Relaxed structures from a DFT study of an adlayer of Cp on Al/Co-terminated CoAl(110)

They can include metastable forms and reference structures, such as a clean host or a free molecule. Learned potentials proposed many of the starting structures, and made any amorphous part.

A slab (Al56C30Co56H30), relaxed in rev-vdW-DF2 with the first 56 atoms held:
172
Lattice="13.9062 0 0 -4.6354 11.472 0 0 0 25" pbc="T T F"
Al 0 0 6
Al 6.953 0 6
Co 4.635 0.819 6
Co 11.589 0.819 6
Al 2.318 1.639 6
Al 9.271 1.639 6
Co 0 2.458 6
Co 6.953 2.458 6
Al 4.635 3.278 6
Al 11.589 3.278 6
Co 2.318 4.097 6
Co 9.271 4.097 6
Al 0 4.917 6
Al 6.953 4.917 6
Co -2.318 5.736 6
Co 4.635 5.736 6
Al 2.318 6.555 6
Al 9.271 6.555 6
Co 0 7.375 6
Co 6.953 7.375 6
Al -2.318 8.194 6
Al 4.635 8.194 6
Co 2.318 9.014 6
Co 9.271 9.014 6
Al 0 9.833 6
Al 6.953 9.833 6
Co -2.318 10.653 6
Co 4.635 10.653 6
Al 3.477 0 8.007
Al 10.43 0 8.007
Co 1.159 0.819 8.007
Co 8.112 0.819 8.007
Al 5.794 1.639 8.007
Al 12.747 1.639 8.007
Co 3.477 2.458 8.007
Co 10.43 2.458 8.007
Al 1.159 3.278 8.007
Al 8.112 3.278 8.007
Co -1.159 4.097 8.007
Co 5.794 4.097 8.007
Al 3.477 4.917 8.007
Al 10.43 4.917 8.007
Co 1.159 5.736 8.007
Co 8.112 5.736 8.007
Al -1.159 6.555 8.007
Al 5.794 6.555 8.007
Co 3.477 7.375 8.007
Co 10.43 7.375 8.007
Al 1.159 8.194 8.007
Al 8.112 8.194 8.007
Co -1.159 9.014 8.007
Co 5.794 9.014 8.007
Al -3.477 9.833 8.007
Al 3.477 9.833 8.007
Co 1.159 10.653 8.007
Co 8.112 10.653 8.007
Al 0.011 0.008 10.036
Co 4.634 0.816 10.003
Co 11.587 0.833 9.99
Al 2.32 1.64 10.015
Co 0.007 2.46 9.999
Co 6.963 2.461 10.031
Al 4.632 3.277 10.022
Al 11.598 3.272 10.016
Co 2.314 4.1 9.987
Co 9.259 4.084 10.031
Al 0.001 4.925 10.035
Al 6.957 4.916 10.038
Co 4.637 5.741 9.992
Co 11.587 5.724 9.986
Al 2.32 6.563 10.024
Al 9.254 6.558 10.011
Co 0.001 7.377 9.996
Co 6.947 7.366 9.974
Al -2.331 8.189 10.04
Al 4.628 8.198 10.023
Co 2.318 9.018 10.007
Co 9.294 9.01 10.019
Al -0.005 9.837 10.039
Al 6.948 9.84 9.964
Co -2.321 10.638 10.033
Co 4.622 10.663 9.973
Al 2.31 11.468 10.018
Al 9.281 1.632 10.054
Co 5.847 9.066 11.898
Co 8.022 10.639 11.893
Co 8.087 0.738 12.001
Co 1.26 0.899 12.046
Al 5.736 1.675 11.997
Co 3.44 2.433 12.047
Co 10.534 2.463 12.033
Al 1.113 3.367 11.983
Co -1.189 4.075 12.039
Co 5.82 4.103 12.018
Al 3.509 4.885 11.968
Al 10.386 4.933 11.97
Co 8.067 5.787 12.035
Al -1.152 6.519 11.98
Al 5.759 6.62 12.011
Co 10.394 7.328 12.026
Al 8.104 8.221 12.014
Al 1.129 8.269 11.971
Al 3.555 9.783 12.043
Al -1.132 11.411 12.017
Al 10.416 0.015 12.096
Al 12.804 1.571 12.053
Al 8.164 3.197 12.136
Co 1.221 5.771 12.06
Co 3.436 7.319 12.08
Co -1.216 8.947 12.051
Al -3.559 9.944 12.136
Co 1.225 10.674 12.087
C 2.016 2.302 13.69
C 1.942 7.17 13.696
C 6.399 0.389 13.755
C 11.048 3.574 13.778
C 5.914 5.033 13.851
C 7.045 6.005 13.864
C -2.703 7.063 13.894
C -1.464 7.906 13.876
C 7.842 0.564 14.03
H 1.375 3.159 13.987
C 6.468 3.717 13.992
C 8.264 5.237 13.986
C 10.069 7.955 13.982
H 1.357 8.068 13.998
C -1.901 9.285 13.97
H 5.722 1.196 14.073
C 10.802 2.159 14.072
C 3.412 2.465 14.149
C 7.936 3.802 14.128
C -1.44 3.852 14.102
C 1.329 5.896 14.146
C -3.37 9.339 14.117
C 1.567 0.978 14.175
H 10.314 4.293 14.156
C 3.33 7.173 14.217
C 1.389 10.528 14.216
H 4.96 5.288 14.297
H 6.929 6.984 14.345
H 0.523 0.748 14.373
H 8.168 1.535 14.393
H 9.843 1.8 14.43
H 3.807 3.455 14.374
H 0.269 5.844 14.386
H 11.215 6.097 14.403
H 9.128 7.658 14.45
H 3.885 8.084 14.416
H 5.91 2.94 14.51
H -1.174 4.819 14.536
H 9.112 5.661 14.525
H -0.587 7.591 14.451
H -1.288 10.023 14.475
H 0.385 10.295 14.56
C 12.01 1.659 14.72
C -0.961 2.662 14.783
H -3.846 10.004 14.84
C 3.605 10.868 14.805
H 8.42 3.252 14.944
C 2.534 10.022 14.951
C 2.574 0.543 15.112
H 12.115 0.651 15.124
C 3.649 1.401 15.097
C 2.243 5.329 15.112
C 3.39 6.087 15.17
H 4.6 10.72 15.229
H -0.003 2.588 15.29
H 2.519 9.118 15.555
H 4.509 1.335 15.765
H 2.017 4.478 15.753
H -2.182 11.18 15.799
H 4.193 5.947 15.894

A slab (Al56C30Co56H30), relaxed in rev-vdW-DF2 with the first 56 atoms held:
172
Lattice="13.9062 0 0 -4.6354 11.472 0 0 0 25" pbc="T T F"
Al 0 0 6
Al 6.953 0 6
Co 4.635 0.819 6
Co 11.589 0.819 6
Al 2.318 1.639 6
Al 9.271 1.639 6
Co 0 2.458 6
Co 6.953 2.458 6
Al 4.635 3.278 6
Al 11.589 3.278 6
Co 2.318 4.097 6
Co 9.271 4.097 6
Al 0 4.917 6
Al 6.953 4.917 6
Co -2.318 5.736 6
Co 4.635 5.736 6
Al 2.318 6.555 6
Al 9.271 6.555 6
Co 0 7.375 6
Co 6.953 7.375 6
Al -2.318 8.194 6
Al 4.635 8.194 6
Co 2.318 9.014 6
Co 9.271 9.014 6
Al 0 9.833 6
Al 6.953 9.833 6
Co -2.318 10.653 6
Co 4.635 10.653 6
Al 3.477 0 8.007
Al 10.43 0 8.007
Co 1.159 0.819 8.007
Co 8.112 0.819 8.007
Al 5.794 1.639 8.007
Al 12.747 1.639 8.007
Co 3.477 2.458 8.007
Co 10.43 2.458 8.007
Al 1.159 3.278 8.007
Al 8.112 3.278 8.007
Co -1.159 4.097 8.007
Co 5.794 4.097 8.007
Al 3.477 4.917 8.007
Al 10.43 4.917 8.007
Co 1.159 5.736 8.007
Co 8.112 5.736 8.007
Al -1.159 6.555 8.007
Al 5.794 6.555 8.007
Co 3.477 7.375 8.007
Co 10.43 7.375 8.007
Al 1.159 8.194 8.007
Al 8.112 8.194 8.007
Co -1.159 9.014 8.007
Co 5.794 9.014 8.007
Al -3.477 9.833 8.007
Al 3.477 9.833 8.007
Co 1.159 10.653 8.007
Co 8.112 10.653 8.007
Al 0.014 0.006 10.034
Al 6.955 0.001 10.036
Co 4.637 0.825 10
Co 11.589 0.833 9.981
Al 2.323 1.641 10.016
Al 9.279 1.635 10.043
Co 0.003 2.455 9.995
Co 6.963 2.468 10.043
Al 4.636 3.273 10.032
Al 11.594 3.272 10.012
Co 2.311 4.093 9.984
Co 9.258 4.087 10.033
Al -0.007 4.917 10.03
Al 6.961 4.918 10.039
Co 4.636 5.731 9.988
Co 11.588 5.723 9.983
Al 2.316 6.556 10.015
Al 9.266 6.564 10.01
Co 0 7.373 9.988
Co 6.954 7.364 9.968
Al -2.324 8.193 10.039
Al 4.624 8.187 10.03
Co 2.325 9.022 10.032
Co 9.301 9.012 10.017
Al -0.005 9.838 10.023
Al 6.954 9.838 9.955
Co -2.321 10.64 10.031
Co 4.615 10.655 10.014
Co 5.888 9.04 11.878
Co 8.031 10.628 11.891
Co 8.126 0.763 12.018
Co 1.263 0.897 12.046
Al 12.794 1.561 12.042
Al 5.757 1.67 12.03
Co 10.517 2.457 12.023
Al 1.099 3.357 11.973
Co -1.206 4.055 12.046
Co 5.83 4.129 12.03
Al 3.499 4.861 11.965
Al 10.391 4.939 11.962
Co 1.186 5.75 12.033
Co 8.104 5.802 12.028
Al -1.156 6.521 11.97
Al 5.765 6.607 11.988
Co 10.436 7.344 12.037
Al 1.132 8.25 11.959
Al 8.127 8.212 12.013
Co -1.187 8.964 12.044
Co 1.167 10.691 12.043
Al -1.138 11.422 12.007
Al 10.436 0.003 12.061
Co 3.437 2.429 12.061
Co 3.409 7.239 12.07
Al 3.573 9.724 12.113
Al -3.549 9.938 12.134
Al 8.157 3.202 12.163
C 1.956 2.296 13.677
C 11.093 3.637 13.746
C 1.984 7.13 13.717
C 5.966 5.173 13.834
C 6.066 0.224 13.856
C 7.374 0.929 13.895
C 7.126 6.11 13.854
C -2.587 7.124 13.898
C -1.37 7.999 13.889
H 1.284 3.136 13.96
C 6.47 3.838 13.997
C 8.316 5.308 13.989
C 10.167 7.995 13.99
H 1.473 8.059 14.021
C -1.825 9.367 13.985
C 1.682 10.281 13.991
C 3.759 11.39 13.97
C 10.724 2.249 14.059
C -1.393 3.811 14.115
C 7.946 3.888 14.136
H 10.406 4.412 14.111
C 1.23 5.913 14.116
C -3.296 9.389 14.124
C 3.141 10.065 14.125
C 1.527 0.978 14.195
C 3.332 2.508 14.182
H 0.484 0.707 14.335
H 5.187 0.662 14.329
H 5.023 5.467 14.269
H 0.165 5.975 14.324
C 3.329 6.97 14.293
H 7.03 7.103 14.307
H 9.367 0.094 14.433
H 9.723 2.005 14.404
H 3.711 3.511 14.361
H 11.35 6.162 14.417
H -0.481 7.695 14.446
H 7.476 1.846 14.457
H 5.872 3.089 14.516
H -1.058 4.76 14.538
H 9.179 5.711 14.52
H 9.238 7.686 14.474
H 4.038 7.773 14.454
H 0.963 9.673 14.547
H -1.204 10.122 14.463
C 11.87 1.67 14.747
C -1.025 2.595 14.82
H -3.795 10.043 14.841
H 3.527 9.405 14.902
H 8.421 3.339 14.958
C 2.037 5.228 15.088
C 2.498 0.607 15.189
H 11.895 0.661 15.164
C 3.542 1.508 15.195
C 3.26 5.851 15.193
H -0.087 2.451 15.349
H 1.705 4.386 15.695
H 4.355 1.521 15.923
H 4.039 5.572 15.904
H -2.257 11.254 15.889

A slab (Al56C30Co56H30), relaxed in rev-vdW-DF2 with the first 56 atoms held:
172
Lattice="13.9062 0 0 -4.6354 11.472 0 0 0 25" pbc="T T F"
Al 0 0 6
Al 6.953 0 6
Co 4.635 0.819 6
Co 11.589 0.819 6
Al 2.318 1.639 6
Al 9.271 1.639 6
Co 0 2.458 6
Co 6.953 2.458 6
Al 4.635 3.278 6
Al 11.589 3.278 6
Co 2.318 4.097 6
Co 9.271 4.097 6
Al 0 4.917 6
Al 6.953 4.917 6
Co -2.318 5.736 6
Co 4.635 5.736 6
Al 2.318 6.555 6
Al 9.271 6.555 6
Co 0 7.375 6
Co 6.953 7.375 6
Al -2.318 8.194 6
Al 4.635 8.194 6
Co 2.318 9.014 6
Co 9.271 9.014 6
Al 0 9.833 6
Al 6.953 9.833 6
Co -2.318 10.653 6
Co 4.635 10.653 6
Al 3.477 0 8.007
Al 10.43 0 8.007
Co 1.159 0.819 8.007
Co 8.112 0.819 8.007
Al 5.794 1.639 8.007
Al 12.747 1.639 8.007
Co 3.477 2.458 8.007
Co 10.43 2.458 8.007
Al 1.159 3.278 8.007
Al 8.112 3.278 8.007
Co -1.159 4.097 8.007
Co 5.794 4.097 8.007
Al 3.477 4.917 8.007
Al 10.43 4.917 8.007
Co 1.159 5.736 8.007
Co 8.112 5.736 8.007
Al -1.159 6.555 8.007
Al 5.794 6.555 8.007
Co 3.477 7.375 8.007
Co 10.43 7.375 8.007
Al 1.159 8.194 8.007
Al 8.112 8.194 8.007
Co -1.159 9.014 8.007
Co 5.794 9.014 8.007
Al -3.477 9.833 8.007
Al 3.477 9.833 8.007
Co 1.159 10.653 8.007
Co 8.112 10.653 8.007
Al 0.002 0.003 10.023
Al 6.954 0.003 10.036
Co 4.649 0.803 9.982
Co 11.579 0.819 10
Al 2.323 1.63 10.02
Al 9.271 1.638 10.025
Co 6.965 2.445 9.988
Co -0.001 2.462 10.007
Al 4.64 3.273 9.969
Al 11.586 3.271 10.047
Co 2.305 4.104 9.986
Co 9.27 4.096 10.008
Al 0.002 4.915 10.029
Al 6.963 4.912 10.019
Co 4.631 5.748 9.98
Co 11.586 5.737 9.999
Al 9.273 6.556 10.02
Co 0.006 7.375 10.005
Co 6.952 7.377 10.004
Al -2.305 8.197 10.043
Al 4.633 8.187 10.028
Co 2.315 9.002 9.991
Co 9.274 9.023 9.996
Al 0.001 9.83 10.025
Al 6.949 9.827 10.045
Co 4.637 10.649 10.001
Co -2.312 10.654 10.011
Al 2.322 6.535 10.052
Co 3.553 2.489 11.899
Co 5.745 4.046 11.899
Al 3.472 0.082 12.044
Co 8.145 0.837 12.027
Al 12.703 1.681 12.014
Al 1.235 3.205 12.005
Al 8.041 3.325 12.049
Al 10.468 4.834 12
Al 3.489 4.899 12.047
Al 5.855 6.466 11.99
Al -1.191 6.599 12.011
Co 10.389 7.362 12.027
Al 1.204 8.112 12.011
Al 8.088 8.254 12.008
Al -3.408 9.78 12.007
Al 3.441 9.85 12.005
Co 1.144 10.631 12.013
Co 8.151 10.698 12.034
Al 5.834 11.393 12.015
Co 1.103 0.796 12.06
Al 5.814 1.619 12.093
Co 10.357 2.406 12.079
Co -1.117 4.137 12.054
Co 1.106 5.689 12.085
Co 8.174 5.791 12.057
Co 3.503 7.369 12.056
Co 5.708 8.963 12.08
Co -1.082 9.072 12.088
C 0.442 4.389 13.746
C 9.522 5.944 13.717
C 5.171 7.688 13.746
C -4.103 11.064 13.725
C 9.557 1.111 13.763
C 0.277 9.24 13.759
C 8.109 1.109 14.045
H 10.103 5.06 14.042
H 5.896 6.905 14.033
C 0.936 10.531 14.033
H 10.132 0.238 14.123
H 1.065 3.53 14.068
C -0.987 4.318 14.111
C 10.157 7.232 14.071
C 3.78 7.383 14.117
H 0.828 8.339 14.082
H -3.471 10.217 14.054
C 8.371 10.923 14.081
C 0.953 0.934 14.167
C 10.069 2.436 14.15
C 0.931 5.703 14.185
C 8.119 6.022 14.166
C 5.453 9.062 14.172
C -1.116 9.36 14.188
H 7.63 0.214 14.422
H 1.979 1.183 14.428
H 12.491 3.367 14.404
H 7.536 5.147 14.445
H -2.709 7.217 14.38
H 8.023 9.948 14.414
H 1.949 10.487 14.423
H 11.075 2.536 14.548
H 1.958 5.829 14.512
H 3.574 6.368 14.466
H 6.441 9.375 14.495
H -1.675 8.508 14.562
C 7.827 2.357 14.742
C 8.976 3.098 14.844
C -0.037 11.334 14.759
C 12.693 0.594 14.918
C 9.209 7.929 14.913
C 3.333 8.501 14.925
C 4.296 9.48 14.946
C -1.211 10.635 14.88
C -0.136 1.443 14.977
C -1.242 5.47 14.95
C -0.133 6.278 14.991
C 8.027 7.232 14.966
H 4.796 0.855 15.166
H 6.852 2.627 15.151
H 9.069 4.027 15.398
H -2.079 10.963 15.445
H 11.767 0.711 15.48
H -2.157 5.622 15.52
H 2.391 8.533 15.472
H 9.435 8.832 15.478
H 4.239 10.411 15.51
H -0.068 2.336 15.595
H -0.038 7.18 15.594
H 7.167 7.507 15.574

A slab (Al56C30Co56H30), relaxed in rev-vdW-DF2 with the first 56 atoms held:
172
Lattice="13.9062 0 0 -4.6354 11.472 0 0 0 25" pbc="T T F"
Al 0 0 6
Al 6.953 0 6
Co 4.635 0.819 6
Co 11.589 0.819 6
Al 2.318 1.639 6
Al 9.271 1.639 6
Co 0 2.458 6
Co 6.953 2.458 6
Al 4.635 3.278 6
Al 11.589 3.278 6
Co 2.318 4.097 6
Co 9.271 4.097 6
Al 0 4.917 6
Al 6.953 4.917 6
Co -2.318 5.736 6
Co 4.635 5.736 6
Al 2.318 6.555 6
Al 9.271 6.555 6
Co 0 7.375 6
Co 6.953 7.375 6
Al -2.318 8.194 6
Al 4.635 8.194 6
Co 2.318 9.014 6
Co 9.271 9.014 6
Al 0 9.833 6
Al 6.953 9.833 6
Co -2.318 10.653 6
Co 4.635 10.653 6
Al 3.477 0 8.007
Al 10.43 0 8.007
Co 1.159 0.819 8.007
Co 8.112 0.819 8.007
Al 5.794 1.639 8.007
Al 12.747 1.639 8.007
Co 3.477 2.458 8.007
Co 10.43 2.458 8.007
Al 1.159 3.278 8.007
Al 8.112 3.278 8.007
Co -1.159 4.097 8.007
Co 5.794 4.097 8.007
Al 3.477 4.917 8.007
Al 10.43 4.917 8.007
Co 1.159 5.736 8.007
Co 8.112 5.736 8.007
Al -1.159 6.555 8.007
Al 5.794 6.555 8.007
Co 3.477 7.375 8.007
Co 10.43 7.375 8.007
Al 1.159 8.194 8.007
Al 8.112 8.194 8.007
Co -1.159 9.014 8.007
Co 5.794 9.014 8.007
Al -3.477 9.833 8.007
Al 3.477 9.833 8.007
Co 1.159 10.653 8.007
Co 8.112 10.653 8.007
Al 0.018 0.006 10.038
Co 4.624 0.816 9.985
Co 11.594 0.836 9.985
Al 2.319 1.639 10.018
Al 9.28 1.631 10.033
Co 0.008 2.459 9.998
Co 6.966 2.471 10.01
Al 4.624 3.28 10.014
Al 11.597 3.272 10.015
Co 2.312 4.104 9.989
Co 9.258 4.085 10.026
Al 0.001 4.926 10.039
Al 6.955 4.921 10.038
Co 4.635 5.746 9.994
Co 11.585 5.723 9.99
Al 2.32 6.57 10.033
Al 9.248 6.554 10.025
Co 0.003 7.376 10.001
Co 6.947 7.364 9.979
Al -2.332 8.185 10.049
Al 4.628 8.203 10.031
Co 2.328 9.023 10.012
Co 9.296 9.005 10.026
Al -0.003 9.833 10.041
Al 6.953 9.835 9.965
Co -2.319 10.635 10.04
Co 4.624 10.658 9.984
Al 2.312 11.469 9.998
Co 5.85 9.073 11.904
Co 8.04 10.634 11.89
Al 10.438 0.02 12.045
Co 8.049 0.762 11.963
Al 5.743 1.696 11.951
Co 3.444 2.433 12.043
Co 10.513 2.454 12.021
Al 1.11 3.367 11.984
Co -1.2 4.061 12.034
Co 5.794 4.101 11.995
Al 3.506 4.899 11.973
Al 10.374 4.926 11.976
Al -1.152 6.51 11.985
Al 5.756 6.632 12.027
Co 10.389 7.321 12.041
Al 8.103 8.211 12.031
Al 1.135 8.286 11.984
Co 1.216 10.708 12.028
Al -1.113 11.407 12.033
Co 1.272 0.894 12.053
Al 12.808 1.571 12.056
Al 8.148 3.195 12.112
Co 1.225 5.777 12.076
Co 8.035 5.758 12.067
Co 3.441 7.346 12.093
Co -1.206 8.936 12.057
Al 3.559 9.822 12.105
Al -3.547 9.934 12.155
H 7.898 1.049 13.628
C 1.984 2.284 13.693
C 1.912 7.175 13.72
C 10.969 3.509 13.787
C 2.974 11.409 13.839
C 5.842 4.873 13.875
C 6.948 5.871 13.898
C -2.691 7.046 13.905
C -1.439 7.871 13.881
H 1.332 3.133 13.991
C 6.432 3.568 13.974
C 8.189 5.136 14.02
C 10.099 7.956 14.006
H 1.347 8.084 14.037
C -1.842 9.257 13.997
C 10.719 2.092 14.071
C 3.38 2.474 14.143
C 7.89 3.687 14.126
C -1.509 3.782 14.089
C -3.313 9.333 14.141
C 1.562 11.125 14.138
H 5.448 0.448 14.154
C 1.565 0.955 14.19
H 10.246 4.237 14.169
C 1.324 5.89 14.171
C 3.303 7.199 14.227
H 4.881 5.107 14.321
H 0.528 0.693 14.38
H 9.757 1.723 14.423
H 5.896 2.724 14.41
H 3.757 3.47 14.359
H 0.264 5.796 14.403
H 11.212 6.077 14.408
H 6.811 6.841 14.392
H -0.558 7.534 14.434
H 3.813 8.131 14.444
H -1.237 4.741 14.541
H 9.155 7.668 14.476
H -1.185 9.974 14.478
H 9.021 5.578 14.571
C 11.936 1.583 14.696
C -1.026 2.58 14.748
C 3.749 10.637 14.762
H 4.838 10.607 14.803
H 8.394 3.078 14.883
H -3.782 10.001 14.866
C 2.588 0.54 15.117
H 12.047 0.572 15.09
C 3.644 1.423 15.093
C 2.257 5.337 15.127
H -0.061 2.495 15.238
C 3.392 6.112 15.176
C 1.551 10.196 15.232
C 2.865 9.925 15.607
H 0.659 9.837 15.746
H 4.508 1.385 15.757
H 2.052 4.476 15.764
H -2.142 11.171 15.8
H 4.207 5.985 15.889
H 3.168 9.259 16.414

A slab (Al56C35Co56H35), relaxed in rev-vdW-DF2 with the first 56 atoms held:
182
Lattice="13.9062 0 0 -4.6354 11.472 0 0 0 25" pbc="T T F"
Al 0 0 6
Al 6.953 0 6
Co 4.635 0.819 6
Co 11.589 0.819 6
Al 2.318 1.639 6
Al 9.271 1.639 6
Co 0 2.458 6
Co 6.953 2.458 6
Al 4.635 3.278 6
Al 11.589 3.278 6
Co 2.318 4.097 6
Co 9.271 4.097 6
Al 0 4.917 6
Al 6.953 4.917 6
Co -2.318 5.736 6
Co 4.635 5.736 6
Al 2.318 6.555 6
Al 9.271 6.555 6
Co 0 7.375 6
Co 6.953 7.375 6
Al -2.318 8.194 6
Al 4.635 8.194 6
Co 2.318 9.014 6
Co 9.271 9.014 6
Al 0 9.833 6
Al 6.953 9.833 6
Co -2.318 10.653 6
Co 4.635 10.653 6
Al 3.477 0 8.007
Al 10.43 0 8.007
Co 1.159 0.819 8.007
Co 8.112 0.819 8.007
Al 5.794 1.639 8.007
Al 12.747 1.639 8.007
Co 3.477 2.458 8.007
Co 10.43 2.458 8.007
Al 1.159 3.278 8.007
Al 8.112 3.278 8.007
Co -1.159 4.097 8.007
Co 5.794 4.097 8.007
Al 3.477 4.917 8.007
Al 10.43 4.917 8.007
Co 1.159 5.736 8.007
Co 8.112 5.736 8.007
Al -1.159 6.555 8.007
Al 5.794 6.555 8.007
Co 3.477 7.375 8.007
Co 10.43 7.375 8.007
Al 1.159 8.194 8.007
Al 8.112 8.194 8.007
Co -1.159 9.014 8.007
Co 5.794 9.014 8.007
Al -3.477 9.833 8.007
Al 3.477 9.833 8.007
Co 1.159 10.653 8.007
Co 8.112 10.653 8.007
Co 4.639 0.822 9.999
Co 11.585 0.815 9.999
Al 2.323 1.633 10.037
Al 9.273 1.635 10.018
Co 0.005 2.46 9.999
Co 6.95 2.455 9.998
Al 4.638 3.275 10.018
Al 11.592 3.269 10.037
Co 2.314 4.094 10.001
Co 9.275 4.099 9.999
Al 0.002 4.913 10.018
Al 6.96 4.911 10.036
Co 4.64 5.738 9.999
Co 11.585 5.732 9.998
Al 2.321 6.547 10.038
Al 9.273 6.553 10.018
Co 0.004 7.377 10
Co 6.95 7.372 10
Al -2.312 8.188 10.036
Al 4.637 8.191 10.018
Co 2.314 9.01 9.999
Co 9.275 9.016 9.998
Al 0.002 9.83 10.018
Al 6.958 9.826 10.037
Co -2.321 10.65 10
Co 4.64 10.654 10
Al -4.633 11.469 10.018
Al 2.323 11.464 10.036
Al 3.45 0.041 11.999
Co 8.163 0.853 12.049
Al 5.851 1.557 12.001
Al 12.719 1.677 11.997
Al 1.218 3.199 12.004
Al 8.084 3.317 11.997
Co -1.111 4.127 12.045
Co 5.749 4.061 12.046
Al 10.484 4.834 12.002
Al 3.449 4.957 11.999
Al 5.853 6.477 12.002
Al -1.188 6.593 11.997
Co 10.383 7.337 12.046
Co 3.526 7.407 12.047
Al 1.214 8.112 12.004
Al 8.086 8.236 11.998
Al -3.418 9.753 12
Al 3.447 9.871 11.997
Co 1.109 10.613 12.049
Co 8.165 10.687 12.049
Al 5.851 11.392 12.005
Co 1.108 0.783 12.051
Co 10.374 2.417 12.054
Co 3.533 2.498 12.053
Co 1.1 5.695 12.057
Co 8.168 5.776 12.053
Co 5.739 8.976 12.054
Co -1.104 9.051 12.052
C 9.658 1.106 13.713
C 5.007 2.732 13.707
C 0.404 4.393 13.713
C 9.632 6.005 13.71
C 5.037 7.668 13.709
C 0.368 9.288 13.713
C -4.244 10.937 13.706
H 5.603 1.86 14.042
H 1.032 3.544 14.05
H 10.224 5.131 14.045
H 5.66 6.815 14.043
H -3.631 10.075 14.04
H 10.274 0.248 14.051
C 0.902 0.783 14.116
C 8.241 1.044 14.112
C 10.154 2.431 14.123
C 3.594 2.718 14.119
C 5.551 4.041 14.106
C -1.014 4.304 14.105
C 0.874 5.724 14.129
C 8.219 5.997 14.122
C 10.18 7.313 14.107
C 3.621 7.594 14.107
H 0.969 8.42 14.05
C 5.524 8.993 14.123
C -1.047 9.26 14.119
C 0.895 10.605 14.112
C 8.248 10.885 14.111
H 7.829 0.097 14.437
H 1.93 0.866 14.443
H 12.505 3.346 14.428
H 6.581 4.091 14.434
H 3.228 6.641 14.438
H -2.696 7.362 14.438
H -1.485 8.327 14.448
H 7.841 9.94 14.447
H 1.923 10.675 14.446
H 3.156 1.789 14.461
H 11.178 2.534 14.457
H 7.769 5.072 14.458
H 1.895 5.853 14.461
H 6.549 9.102 14.452
C 12.662 0.578 14.95
C 8.006 2.204 14.949
C 3.404 3.896 14.948
C 4.542 4.66 14.944
C -1.274 5.456 14.946
C 9.173 7.936 14.944
C 3.377 8.752 14.948
C -1.253 10.432 14.949
C -0.126 11.213 14.944
C -0.125 1.371 14.955
C 9.114 3.012 14.952
C -0.179 6.283 14.957
C 8.033 7.174 14.951
C 4.482 9.564 14.957
H 4.653 0.645 15.535
H 11.764 0.749 15.543
H 7.107 2.362 15.543
H 9.234 3.916 15.547
H 2.513 4.093 15.543
H -2.178 5.597 15.536
H 4.702 5.56 15.536
H 7.144 7.37 15.549
H 9.333 8.836 15.536
H 2.476 8.908 15.539
H -2.145 10.614 15.546
H 0.012 2.269 15.555
H -0.075 7.186 15.557
H 4.603 10.464 15.557
